Relaxed point defects in ZrNb5C6 (C2/m)

Each is one defect in a periodic cell, named by the atoms that it adds and removes. Nearby atoms may have rearranged, and its site needn't be the most stable one. Unless it was free, the lattice is the bulk crystal's, which may come from another functional.

One interstitial C atom (C37Nb30Zr6), relaxed in r2SCAN with the lattice free:
73
Lattice="6.4411 4.8448 5.1907 6.4411 -4.8447 5.1907 3.7381 0 -10.4043" pbc="T T T"
Nb 5.577 -0.001 -7.864
C 6.504 -1.664 -6.551
C 6.504 1.663 -6.551
C 3.877 -0.001 -6.324
Zr 1.865 -0.001 -5.154
Zr 7.435 -0.001 -5.227
C 4.167 -0.001 -4.841
C 5.427 -0.001 -4.076
C 11.111 -3.217 -3.89
C 8.326 -1.647 -3.897
C 11.07 -0.001 -3.942
C 8.326 1.645 -3.897
C 11.111 3.216 -3.89
Nb 12.025 -1.585 -2.663
Nb 3.633 -0.001 -2.657
Nb 12.025 1.583 -2.663
Nb 9.223 -3.22 -2.617
Nb 6.459 -1.635 -2.611
Nb 9.244 -0.001 -2.614
Nb 6.459 1.633 -2.611
Nb 9.223 3.218 -2.617
C 4.592 -1.635 -1.355
C 10.136 -1.572 -1.392
C 7.378 -0.001 -1.358
C 12.969 -0.001 -1.353
C 4.592 1.634 -1.355
C 10.136 1.57 -1.392
C 7.375 -3.207 -1.33
C 1.868 -0.001 -1.324
C 7.375 3.205 -1.33
Nb 11.191 -2.919 -0.114
Nb 11.191 2.917 -0.114
Nb 5.539 -3.212 -0.008
Nb 8.28 -1.598 -0.024
Nb 13.888 -1.572 -0.012
Zr 0.005 -0.001 0.002
Zr 5.511 -0.001 -0.042
Zr 11.069 -0.001 -0.019
Nb 8.28 1.596 -0.024
Nb 13.888 1.571 -0.012
Nb 5.539 3.21 -0.008
C 9.151 -3.068 1.333
C 6.453 -1.624 1.303
C 12.036 -1.569 1.324
C 3.654 -0.001 1.293
C 9.185 -0.001 1.294
C 14.775 -0.001 1.309
C 6.453 1.623 1.303
C 12.036 1.568 1.324
C 9.151 3.067 1.333
Nb 7.35 -3.224 2.588
Nb 4.578 -1.618 2.588
Nb 10.121 -1.627 2.57
Nb 7.352 -0.001 2.57
Nb 12.918 -0.001 2.573
Nb 4.578 1.617 2.588
Nb 10.121 1.626 2.57
Nb 7.35 3.223 2.588
C 5.516 -3.21 3.856
C 8.267 -1.627 3.855
C 5.542 -0.001 3.874
C 11.095 -0.001 3.878
C 8.267 1.626 3.855
C 5.516 3.209 3.856
Nb 9.208 -3.228 5.157
Nb 6.447 -1.627 5.192
Zr 9.217 -0.001 5.166
Nb 6.447 1.626 5.192
Nb 9.208 3.226 5.157
C 10.14 -1.636 6.485
C 12.856 -0.001 6.471
C 10.14 1.634 6.485
Nb 11.048 -0.001 7.771
